Relaxed point defects in Ga2InNa3O6 (C2/m)

Each is one defect in a periodic cell, named by the atoms that it adds and removes. Nearby atoms may have rearranged, and its site needn't be the most stable one. Unless it was free, the lattice is the bulk crystal's, which may come from another functional.

One interstitial H atom (Ga16HIn8Na24O48, charge +1), loosely relaxed in r2SCAN+rVV10:
97
Lattice="-10.5989 0 0.0049 -5.2994 9.1831 0.0024 3.5376 0 -10.6778" pbc="T T T"
O -6.29 0.005 -9.582
O -3.47 1.631 -9.594
O 1.829 1.602 -9.593
O -0.819 2.966 -9.592
O -8.929 4.585 -9.573
O -3.625 4.574 -9.584
O -6.122 6.205 -9.583
O -0.82 6.211 -9.592
O -8.774 7.564 -9.588
O -3.473 7.553 -9.59
O -6.288 9.18 -9.582
O -6.14 2.991 -9.446
H -6.185 3.055 -8.486
Na -5.174 1.358 -7.968
Na -0.037 1.517 -7.997
Na -8.188 3.054 -7.951
Na -2.638 3.059 -8
Na -0.02 4.609 -8.003
Na -5.195 4.802 -7.956
Na -7.948 6.125 -8.002
Na -2.615 6.136 -8.004
Na -10.592 7.622 -7.997
Na -5.294 7.687 -8.001
Na -7.92 9.156 -7.995
Na -2.647 9.178 -8.002
O -7.11 1.63 -6.473
O -4.477 2.978 -6.477
O -6.96 4.578 -6.484
O 0.991 0.011 -6.434
O -1.825 1.616 -6.426
O -9.797 2.969 -6.412
O -1.663 4.594 -6.434
O -9.766 6.204 -6.424
O -4.456 6.238 -6.422
O -12.414 7.567 -6.426
O -7.111 7.557 -6.425
O -9.594 9.161 -6.433
Ga -6.18 3.061 -5.376
In -6.181 0 -5.344
In -0.882 0 -5.328
Ga -8.836 1.53 -5.331
Ga -3.526 1.527 -5.341
Ga -0.887 3.061 -5.328
In -8.831 4.591 -5.334
In -3.532 4.592 -5.341
Ga -11.48 6.124 -5.327
Ga -6.18 6.131 -5.334
Ga -8.829 7.646 -5.33
Ga -3.527 7.656 -5.332
O -5.239 1.628 -4.276
O -7.89 2.966 -4.263
O -5.412 4.591 -4.265
O -8.047 0.011 -4.236
O 0.053 1.619 -4.233
O -2.603 2.972 -4.249
O -10.702 4.591 -4.225
O -7.89 6.202 -4.246
O -2.595 6.213 -4.245
O -10.543 7.564 -4.243
O -5.241 7.565 -4.239
O -8.054 9.179 -4.233
Na -7.045 1.533 -2.696
Na -1.772 1.535 -2.676
Na -9.714 3.058 -2.666
Na -4.415 3.056 -2.685
Na -7.069 4.593 -2.681
Na -1.772 4.596 -2.681
Na -9.72 6.125 -2.676
Na -4.416 6.123 -2.676
Na -7.069 7.644 -2.675
Na -12.367 7.653 -2.675
Na -9.717 9.18 -2.677
Na -4.419 9.175 -2.681
O -6.083 0.011 -1.103
O -3.574 1.617 -1.093
O -6.208 2.969 -1.115
O -3.411 4.589 -1.099
O -11.545 6.225 -1.095
O -6.242 6.196 -1.09
O -8.894 7.544 -1.088
O -14.194 7.573 -1.087
O -6.09 9.157 -1.116
O -8.92 1.681 -0.993
O -11.498 2.959 -1.039
O -8.738 4.55 -1.048
In -7.948 0 -0.003
Ga -10.655 1.449 -0.027
Ga -5.282 1.524 -0.009
Ga -7.85 3.067 -0.032
Ga -2.652 3.055 -0.001
In -10.624 4.631 -0.014
In -5.278 4.593 -0.007
Ga -13.253 6.131 -0.002
Ga -7.945 6.122 0.001
Ga -5.302 7.632 -0.005
Ga -10.604 7.658 -0.004
In -7.964 9.164 -0.004

One interstitial H atom (Ga16HIn8Na24O48, charge -1), loosely relaxed in r2SCAN+rVV10:
97
Lattice="-10.5989 0 0.0049 -5.2994 9.1831 0.0024 3.5376 0 -10.6778" pbc="T T T"
In -7.066 4.59 -10.433
O -6.011 2.765 -9.665
O -9.181 4.59 -9.671
O -6.009 6.414 -9.663
O -0.978 0.039 -9.595
O -3.447 1.59 -9.601
O 1.819 1.614 -9.6
O -0.868 2.957 -9.606
O -3.634 4.59 -9.582
O -0.868 6.222 -9.606
O -8.779 7.566 -9.595
O -3.447 7.59 -9.601
O -11.577 9.141 -9.591
H -7.084 4.588 -8.631
Na -7.936 0.003 -8.027
Na -5.273 1.503 -8.005
Na -0.001 1.55 -8.033
Na -7.978 2.997 -7.988
Na -2.661 3.053 -8.028
Na -5.266 4.597 -7.962
Na -0.03 4.591 -8.011
Na -2.66 6.127 -8.028
Na -7.979 6.181 -7.988
Na -10.599 7.631 -8.029
Na -5.273 7.681 -8.005
Na -7.936 9.177 -8.027
O 0.998 0.007 -6.44
O -7.113 1.619 -6.408
O -1.813 1.622 -6.438
O -9.766 2.972 -6.416
O -4.459 2.966 -6.409
O -1.664 4.591 -6.433
O -9.766 6.209 -6.416
O -4.458 6.215 -6.409
O -12.411 7.559 -6.433
O -7.113 7.562 -6.408
O -9.601 9.174 -6.435
O -6.929 4.591 -6.282
In -0.876 0.003 -5.344
Ga -8.826 1.533 -5.319
Ga -3.523 1.531 -5.34
Ga -6.174 3.061 -5.297
Ga -0.878 3.06 -5.337
In -8.828 4.59 -5.31
In -3.524 4.59 -5.313
Ga -11.477 6.122 -5.333
Ga -6.174 6.121 -5.296
Ga -8.826 7.648 -5.319
Ga -3.523 7.65 -5.34
In -11.475 9.178 -5.34
O -2.748 0.011 -4.247
O -5.239 1.611 -4.243
O 0.056 1.619 -4.248
O -7.903 2.954 -4.215
O -2.579 2.963 -4.248
O -10.705 4.591 -4.233
O -5.365 4.591 -4.181
O -7.903 6.227 -4.215
O -2.579 6.218 -4.248
O -10.543 7.563 -4.243
O -5.239 7.57 -4.243
O -13.347 9.17 -4.243
Na -4.404 0.008 -2.674
Na -7.063 1.511 -2.669
Na -1.755 1.542 -2.658
Na -4.424 3.058 -2.672
Na -4.424 6.123 -2.672
Na -12.353 7.639 -2.653
Na -7.063 7.667 -2.668
Na -15.003 9.173 -2.669
Na -9.736 3.073 -2.619
Na -12.333 4.591 -2.614
Na -7.082 4.589 -2.649
Na -9.735 6.107 -2.619
O -8.854 1.557 -1.185
O -3.502 4.59 -1.205
O -8.854 7.622 -1.184
O -0.771 0.006 -1.127
O -3.585 1.63 -1.117
O -11.522 2.995 -1.058
O -6.252 2.964 -1.112
O -8.761 4.59 -1.064
O -11.521 6.185 -1.058
O -6.251 6.215 -1.112
O -14.184 7.55 -1.112
O -11.369 9.173 -1.12
In -2.649 0.004 -0.015
Ga -10.584 1.516 -0.035
Ga -5.302 1.531 -0.006
Ga -7.95 3.037 -0.033
Ga -2.675 3.069 -0.043
In -5.309 4.589 -0.016
Ga -13.273 6.112 -0.038
Ga -7.949 6.143 -0.033
Ga -5.301 7.65 -0.006
Ga -10.583 7.662 -0.034
In -13.248 9.177 -0.01

One interstitial H atom (Ga32HIn16Na48O96, atomic moments summing to 0.7 μB), loosely relaxed in r2SCAN+rVV10:
193
Lattice="-8.837 0 10.6803 -10.5989 -9.1831 0.0049 10.5989 -9.1831 -0.0049" pbc="T T T"
In -5.303 -13.775 0.043
O -1.706 -16.748 1.086
O 0.938 -15.394 1.087
O -1.87 -13.775 1.092
O 3.426 -13.775 1.096
O 0.938 -12.155 1.087
O 6.235 -12.156 1.087
O -4.336 -12.102 1.068
O -7.019 -10.796 1.08
O -1.706 -10.801 1.086
O 3.585 -10.806 1.084
O -9.823 -9.183 1.098
O -4.526 -9.174 1.097
O 0.776 -9.184 1.093
O 6.073 -9.193 1.092
O -7.014 -7.56 1.089
O -1.717 -7.564 1.089
O 3.579 -7.57 1.075
O 6.263 -6.265 1.063
O -4.364 -6.21 1.092
O 0.928 -6.217 1.084
O -1.873 -4.592 1.097
O 3.358 -4.592 1.067
O 0.927 -2.966 1.084
O -1.717 -1.619 1.089
H -5.316 -13.775 2.122
Na -3.533 -16.838 2.671
Na -0.879 -15.312 2.665
Na -3.439 -13.773 2.724
Na 1.765 -13.775 2.667
Na -0.879 -12.237 2.665
Na 4.414 -12.244 2.665
Na -6.256 -12.144 2.704
Na -8.847 -10.711 2.666
Na -3.533 -10.711 2.671
Na 1.767 -10.715 2.662
Na -11.487 -9.184 2.669
Na -6.184 -9.169 2.667
Na -0.888 -9.182 2.665
Na 4.415 -9.198 2.662
Na -8.832 -7.651 2.667
Na -3.535 -7.65 2.668
Na 1.752 -7.655 2.661
Na 4.344 -6.223 2.699
Na -6.184 -6.122 2.67
Na -0.89 -6.125 2.667
Na -3.535 -4.592 2.668
Na 1.755 -4.592 2.665
Na -0.89 -3.059 2.667
Na -3.535 -1.533 2.668
O 0.1 -13.775 4.238
O 2.593 -12.153 4.243
O -0.056 -10.802 4.244
O -13.146 -9.184 4.246
O -7.844 -9.186 4.239
O -2.547 -9.182 4.241
O 2.755 -9.18 4.234
O -10.655 -7.565 4.249
O -5.355 -7.561 4.249
O -0.058 -7.562 4.245
O -8.006 -6.214 4.248
O -2.707 -6.212 4.247
O 2.591 -6.216 4.249
O -5.198 -4.591 4.238
O 0.103 -4.591 4.239
O -2.708 -2.971 4.247
O -5.355 -1.622 4.249
O -5.354 -16.753 4.26
O -2.701 -15.398 4.257
O -5.188 -13.774 4.283
O -8.008 -12.15 4.254
O -2.701 -12.152 4.257
O -10.656 -10.804 4.25
O -5.354 -10.797 4.26
In -7.069 -13.775 5.346
Ga -9.721 -12.241 5.344
Ga 0.882 -12.24 5.335
Ga -12.368 -10.717 5.343
Ga -1.766 -10.713 5.34
Ga 3.531 -10.716 5.335
In -9.718 -9.183 5.339
In -4.418 -9.178 5.344
In 0.881 -9.183 5.334
Ga -12.365 -7.654 5.345
Ga -7.068 -7.651 5.34
Ga 3.53 -7.656 5.346
Ga -1.77 -7.65 5.338
Ga -9.717 -6.127 5.339
Ga -4.42 -6.121 5.338
Ga 0.878 -6.125 5.339
In -7.069 -4.591 5.339
In -1.771 -4.592 5.338
Ga -4.42 -3.063 5.339
In -4.418 -0.005 5.344
Ga -4.414 -15.31 5.354
In -1.764 -13.775 5.354
Ga -4.414 -12.239 5.355
Ga -7.069 -10.711 5.351
O -3.48 -16.748 6.435
O -6.133 -15.398 6.439
O -8.94 -13.775 6.439
O -11.432 -12.154 6.434
O -6.133 -12.151 6.439
O -0.828 -12.151 6.431
O -8.782 -10.802 6.434
O -3.479 -10.802 6.435
O 1.818 -10.801 6.424
O -11.588 -9.184 6.439
O -6.291 -9.18 6.443
O -0.989 -9.183 6.434
O 4.308 -9.187 6.438
O -8.781 -7.565 6.429
O -3.481 -7.559 6.431
O 1.817 -7.564 6.429
O -11.427 -6.215 6.436
O -6.131 -6.211 6.43
O -0.833 -6.212 6.429
O -8.943 -4.592 6.435
O -3.642 -4.592 6.436
O -6.131 -2.972 6.43
O -3.481 -1.624 6.431
O -3.634 -13.775 6.454
Na -5.303 -16.837 8.012
Na -7.954 -15.307 8.009
Na -10.606 -13.775 8.01
Na -5.305 -13.775 8.013
Na -13.256 -12.249 8.016
Na -7.954 -12.242 8.009
Na -2.651 -12.242 8.011
Na -10.603 -10.712 8.007
Na -5.303 -10.713 8.012
Na -0.005 -10.714 8.007
Na -13.25 -9.181 8.007
Na -7.953 -9.183 8.01
Na -2.651 -9.186 8.002
Na 2.646 -9.184 8.005
Na -10.604 -7.653 8.012
Na -0.004 -7.654 8.002
Na -5.303 -7.647 8.009
Na -13.249 -6.124 8.016
Na -7.957 -6.125 8
Na -2.657 -6.117 8.011
Na -10.602 -4.592 8.011
Na -5.299 -4.592 8.012
Na -7.957 -3.058 8
Na -5.303 -1.536 8.009
O -6.986 -4.592 9.549
O -7.126 -16.744 9.585
O -9.775 -15.396 9.582
O -12.27 -13.775 9.589
O -6.968 -13.775 9.578
O -15.073 -12.157 9.598
O -9.775 -12.154 9.582
O -4.476 -12.155 9.585
O -12.418 -10.791 9.564
O -7.126 -10.806 9.585
O -1.827 -10.805 9.583
O -14.915 -9.181 9.576
O -9.616 -9.182 9.578
O -4.316 -9.185 9.571
O 0.983 -9.184 9.573
O -12.425 -7.561 9.588
O -7.13 -7.563 9.579
O -1.819 -7.575 9.559
O -15.074 -6.212 9.59
O -9.78 -6.212 9.585
O -4.475 -6.21 9.593
O -12.265 -4.591 9.581
O -9.78 -2.971 9.585
O -7.13 -1.62 9.58
Ga -8.838 -16.834 10.677
Ga -11.487 -15.315 10.668
Ga -6.188 -15.305 10.677
In -8.839 -13.775 10.678
Ga -11.487 -12.234 10.668
Ga -6.188 -12.245 10.677
Ga -14.131 -10.707 10.668
Ga -8.838 -10.716 10.677
Ga -3.538 -10.717 10.675
In -16.789 -9.181 10.678
In -11.491 -9.186 10.679
In -6.19 -9.186 10.673
In -0.892 -9.18 10.674
Ga -8.843 -7.65 10.676
Ga -3.532 -7.659 10.663
Ga -14.137 -7.649 10.68
Ga -11.489 -6.124 10.68
Ga -6.2 -6.121 10.66
In -14.137 -4.592 10.681
In -8.838 -4.592 10.675
Ga -11.489 -3.059 10.68
Ga -6.201 -3.062 10.66
Ga -8.843 -1.533 10.676

One interstitial H atom (Ga16HIn8Na24O48, charge +1), loosely relaxed in HSE06:
97
Lattice="-10.5989 0 0.0049 -5.2994 9.1831 0.0024 3.5376 0 -10.6778" pbc="T T T"
O -6.291 0.006 -9.592
O -3.472 1.631 -9.606
O 1.829 1.597 -9.603
O -0.818 2.967 -9.601
O -8.927 4.585 -9.582
O -3.621 4.574 -9.593
O -6.124 6.203 -9.592
O -0.821 6.212 -9.602
O -8.776 7.567 -9.596
O -3.475 7.553 -9.6
O -6.287 9.178 -9.59
O -6.144 3 -9.448
H -6.184 3.057 -8.492
Na -5.174 1.36 -7.965
Na -0.038 1.519 -7.995
Na -2.639 3.056 -7.998
Na -0.02 4.611 -8.002
Na -5.196 4.804 -7.953
Na -7.949 6.128 -7.997
Na -2.615 6.143 -8
Na -10.594 7.619 -7.994
Na -5.294 7.681 -7.997
Na -7.921 9.155 -7.992
Na -2.647 9.177 -7.998
Na -8.186 3.048 -7.947
O -7.11 1.626 -6.459
O -4.474 2.98 -6.464
O -6.964 4.578 -6.471
O 0.987 0.011 -6.424
O -1.826 1.613 -6.415
O -9.798 2.97 -6.403
O -1.665 4.595 -6.425
O -9.767 6.202 -6.412
O -4.454 6.235 -6.41
O -12.411 7.57 -6.412
O -7.109 7.557 -6.412
O -9.598 9.162 -6.422
Ga -6.18 3.061 -5.379
In -6.181 0.003 -5.343
In -0.883 -0.001 -5.327
Ga -8.837 1.529 -5.332
Ga -3.527 1.527 -5.338
Ga -0.888 3.062 -5.33
In -8.83 4.59 -5.336
In -3.53 4.592 -5.342
Ga -11.481 6.123 -5.327
Ga -6.18 6.128 -5.335
Ga -8.829 7.647 -5.332
Ga -3.528 7.657 -5.333
O -5.241 1.627 -4.284
O -7.891 2.966 -4.273
O -2.603 2.974 -4.26
O -5.408 4.59 -4.276
O -7.89 6.2 -4.258
O -2.596 6.213 -4.258
O -10.544 7.567 -4.256
O -5.243 7.565 -4.252
O -8.046 0.012 -4.247
O 0.051 1.618 -4.245
O -10.699 4.59 -4.237
O -8.053 9.179 -4.243
Na -7.046 1.536 -2.696
Na -1.772 1.538 -2.68
Na -9.714 3.053 -2.67
Na -4.411 3.053 -2.688
Na -7.065 4.593 -2.687
Na -1.771 4.598 -2.686
Na -9.719 6.13 -2.682
Na -4.413 6.127 -2.68
Na -7.068 7.64 -2.678
Na -12.366 7.651 -2.679
Na -9.717 9.179 -2.679
Na -4.42 9.173 -2.685
O -6.084 0.013 -1.091
O -3.571 1.615 -1.083
O -6.205 2.97 -1.106
O -3.41 4.589 -1.09
O -11.545 6.225 -1.087
O -6.242 6.193 -1.081
O -8.895 7.545 -1.078
O -14.193 7.574 -1.077
O -6.092 9.157 -1.107
O -8.921 1.681 -0.981
O -11.495 2.961 -1.031
O -8.74 4.549 -1.044
In -7.949 0 0.001
Ga -10.658 1.446 -0.031
Ga -5.28 1.523 -0.005
Ga -7.846 3.069 -0.036
Ga -2.651 3.055 0
In -10.624 4.632 -0.013
In -5.275 4.592 -0.004
Ga -13.252 6.131 0.001
Ga -7.946 6.12 0.003
Ga -5.303 7.631 -0.004
Ga -10.606 7.658 -0.001
In -7.964 9.162 -0.002

One interstitial H atom (Ga16HIn8Na24O48, atomic moments summing to 0.7 μB), relaxed in HSE06:
97
Lattice="-10.5989 0 0.0049 -5.2994 9.1831 0.0024 3.5376 0 -10.6778" pbc="T T T"
In -7.063 4.59 -10.641
O -0.984 0.006 -9.597
O -3.471 1.615 -9.604
O 1.818 1.609 -9.611
O -6.099 2.922 -9.623
O -0.833 2.968 -9.606
O -8.995 4.59 -9.616
O -3.627 4.59 -9.596
O -0.833 6.213 -9.606
O -6.099 6.258 -9.623
O -8.781 7.571 -9.607
O -3.471 7.566 -9.604
O -11.583 9.174 -9.592
H -7.08 4.59 -8.549
Na -2.646 0.016 -8.016
Na -5.295 1.536 -8.006
Na -0.01 1.529 -8.017
Na -8.018 2.95 -7.972
Na -2.636 3.049 -8.017
Na -5.192 4.592 -7.956
Na -0.003 4.59 -8.011
Na -2.635 6.132 -8.016
Na -8.019 6.23 -7.972
Na -5.295 7.645 -8.006
Na -10.609 7.652 -8.012
Na -2.646 9.164 -8.016
O 0.993 -0.001 -6.432
O -7.112 1.61 -6.409
O -1.812 1.619 -6.422
O -9.767 2.969 -6.414
O -4.457 2.97 -6.412
O -6.949 4.591 -6.396
O -1.66 4.59 -6.43
O -9.767 6.212 -6.414
O -4.457 6.21 -6.412
O -12.411 7.562 -6.417
O -7.112 7.571 -6.409
O -9.606 9.181 -6.427
In -0.876 0.003 -5.339
Ga -8.828 1.525 -5.326
Ga -3.525 1.531 -5.339
Ga -6.175 3.056 -5.329
Ga -0.878 3.059 -5.339
In -8.828 4.59 -5.333
In -3.521 4.59 -5.324
Ga -11.477 6.121 -5.334
Ga -6.175 6.125 -5.328
Ga -8.829 7.655 -5.326
Ga -3.525 7.651 -5.339
In -11.475 9.178 -5.334
O -2.748 0.003 -4.251
O -5.241 1.617 -4.26
O 0.058 1.617 -4.259
O -7.894 2.969 -4.255
O -2.587 2.969 -4.258
O -7.894 6.212 -4.255
O -2.587 6.212 -4.258
O -10.541 7.564 -4.254
O -5.24 7.564 -4.259
O -10.697 4.59 -4.248
O -5.391 4.591 -4.241
O -13.346 9.177 -4.246
Na -4.412 0.003 -2.672
Na -7.065 1.53 -2.671
Na -1.763 1.536 -2.67
Na -9.719 3.058 -2.659
Na -4.418 3.055 -2.672
Na -12.355 4.59 -2.655
Na -7.067 4.59 -2.669
Na -9.719 6.122 -2.659
Na -4.417 6.125 -2.671
Na -12.362 7.644 -2.665
Na -7.065 7.651 -2.671
Na -4.412 9.177 -2.673
O -0.779 0.001 -1.1
O -8.878 1.603 -1.105
O -3.586 1.62 -1.09
O -11.532 2.977 -1.074
O -6.24 2.97 -1.088
O -8.737 4.59 -1.084
O -3.449 4.59 -1.119
O -11.533 6.203 -1.073
O -6.24 6.21 -1.088
O -14.185 7.561 -1.085
O -8.878 7.577 -1.105
O -11.378 9.18 -1.096
In -7.952 0.002 -0.007
Ga -10.597 1.523 -0.014
Ga -5.301 1.53 -0.006
Ga -7.947 3.054 -0.014
Ga -2.658 3.057 -0.02
In -5.299 4.59 -0.009
Ga -13.258 6.123 -0.015
Ga -7.946 6.126 -0.014
Ga -10.597 7.657 -0.014
Ga -5.301 7.65 -0.006
In -7.952 9.179 -0.007

One interstitial H atom (Ga16HIn8Na24O48, charge -1), loosely relaxed in HSE06:
97
Lattice="-10.5989 0 0.0049 -5.2994 9.1831 0.0024 3.5376 0 -10.6778" pbc="T T T"
In -7.066 4.59 -10.434
O -6.015 2.773 -9.677
O -9.172 4.59 -9.683
O -6.016 6.407 -9.674
O -0.974 0.037 -9.601
O -3.45 1.588 -9.608
O 1.821 1.613 -9.608
O -0.867 2.96 -9.614
O -3.634 4.59 -9.591
O -0.867 6.221 -9.613
O -8.779 7.566 -9.602
O -3.45 7.592 -9.608
O -11.574 9.143 -9.597
H -7.095 4.591 -8.672
Na -7.937 0.003 -8.029
Na -5.276 1.512 -8.007
Na 0.001 1.551 -8.034
Na -7.981 2.997 -7.986
Na -2.659 3.051 -8.031
Na -5.264 4.595 -7.964
Na -0.025 4.59 -8.015
Na -2.658 6.129 -8.03
Na -7.981 6.183 -7.986
Na -10.597 7.63 -8.029
Na -5.276 7.671 -8.007
Na -7.938 9.177 -8.029
O 0.995 0.002 -6.433
O -7.113 1.618 -6.401
O -1.811 1.62 -6.431
O -9.765 2.973 -6.406
O -4.457 2.969 -6.402
O -1.662 4.59 -6.426
O -9.766 6.207 -6.406
O -4.457 6.212 -6.402
O -12.41 7.561 -6.426
O -7.113 7.563 -6.401
O -9.604 9.179 -6.428
O -6.929 4.591 -6.276
In -0.877 0.003 -5.345
Ga -8.826 1.529 -5.32
Ga -3.521 1.533 -5.342
Ga -6.175 3.061 -5.298
Ga -0.878 3.058 -5.338
In -8.828 4.59 -5.309
In -3.522 4.59 -5.313
Ga -11.477 6.122 -5.333
Ga -6.175 6.12 -5.297
Ga -3.522 7.648 -5.341
Ga -8.827 7.652 -5.32
In -11.475 9.178 -5.341
O -2.746 0.014 -4.257
O -5.24 1.612 -4.254
O 0.056 1.617 -4.257
O -2.578 2.964 -4.257
O -2.578 6.217 -4.257
O -10.543 7.564 -4.253
O -5.24 7.569 -4.253
O -13.345 9.167 -4.252
O -7.906 2.954 -4.227
O -10.704 4.59 -4.243
O -5.362 4.591 -4.191
O -7.906 6.228 -4.226
Na -4.404 0.01 -2.674
Na -7.063 1.514 -2.667
Na -1.754 1.549 -2.654
Na -4.424 3.057 -2.668
Na -4.424 6.124 -2.668
Na -7.064 7.666 -2.667
Na -15.002 9.171 -2.67
Na -9.734 3.071 -2.617
Na -12.333 4.59 -2.614
Na -7.082 4.59 -2.645
Na -9.734 6.109 -2.618
Na -12.353 7.631 -2.649
O -8.852 1.552 -1.177
O -3.504 4.59 -1.195
O -8.853 7.627 -1.176
O -0.77 0.008 -1.114
O -3.585 1.63 -1.103
O -6.253 2.963 -1.097
O -6.254 6.216 -1.097
O -14.184 7.55 -1.098
O -11.369 9.172 -1.11
O -11.517 3.002 -1.044
O -8.769 4.59 -1.048
O -11.517 6.178 -1.043
In -2.649 0.004 -0.013
Ga -10.582 1.517 -0.035
Ga -5.303 1.528 0.002
Ga -7.951 3.036 -0.033
Ga -2.674 3.068 -0.043
In -5.309 4.59 -0.015
Ga -13.273 6.111 -0.038
Ga -7.952 6.144 -0.032
Ga -10.582 7.664 -0.034
Ga -5.303 7.65 0.002
In -13.246 9.176 -0.009
